Relaxed crystal structures

Ga2Ge2O7 (P21/c), relaxed in r2SCAN+rVV10:
{"group": "P2_1/c", "cell": {"a": 4.982, "b": 9.669, "c": 5.556, "beta": 102.85}, "sites": [["Ga", "4e", 0.3412, 0.1842, 0.6542], ["Ge", "4e", 0.158, 0.6046, 0.3226], ["O", "2a", 0, 0, 0], ["O", "4e", 0.0997, 0.2206, 0.3253], ["O", "4e", 0.3078, 0.5034, 0.1338], ["O", "4e", 0.4199, 0.7099, 0.504]]}

In2Ge2O7 (P21/c), relaxed in r2SCAN+rVV10:
{"group": "P2_1/c", "cell": {"a": 4.946, "b": 10.484, "c": 5.443, "beta": 96.14}, "sites": [["In", "4e", 0.394, 0.1501, 0.5982], ["Ge", "4e", 0.1367, 0.6213, 0.3391], ["O", "2a", 0, 0, 0], ["O", "4e", 0.1311, 0.218, 0.2865], ["O", "4e", 0.2958, 0.5455, 0.1031], ["O", "4e", 0.386, 0.6934, 0.5471]]}

Al2Ge2O7 (P21/c), relaxed in r2SCAN+rVV10:
{"group": "P2_1/c", "cell": {"a": 4.971, "b": 9.574, "c": 5.38, "beta": 104.37}, "sites": [["Al", "4e", 0.3353, 0.1906, 0.6609], ["Ge", "4e", 0.1615, 0.6025, 0.3188], ["O", "2a", 0, 0, 0], ["O", "4e", 0.1011, 0.2212, 0.3306], ["O", "4e", 0.3074, 0.4919, 0.1394], ["O", "4e", 0.4307, 0.7119, 0.4993]]}

Ga2Sn2O7 (P21/c), relaxed in r2SCAN+rVV10:
{"group": "P2_1/c", "cell": {"a": 5.407, "b": 10.429, "c": 5.557, "beta": 109.3}, "sites": [["Ga", "4e", 0.3842, 0.1988, 0.697], ["Sn", "4e", 0.083, 0.5948, 0.2458], ["O", "2a", 0, 0, 0], ["O", "4e", 0.1419, 0.247, 0.3575], ["O", "4e", 0.2576, 0.4696, 0.084], ["O", "4e", 0.3888, 0.7059, 0.4478]]}

Al2Si2O7 (P21/c), relaxed in r2SCAN+rVV10:
{"group": "P2_1/c", "cell": {"a": 4.726, "b": 9.269, "c": 5.325, "beta": 103.59}, "sites": [["Al", "4e", 0.3447, 0.1867, 0.6529], ["Si", "4e", 0.1547, 0.601, 0.328], ["O", "2a", 0, 0, 0], ["O", "4e", 0.1042, 0.2116, 0.3177], ["O", "4e", 0.3008, 0.5007, 0.1516], ["O", "4e", 0.4127, 0.7048, 0.5014]]}
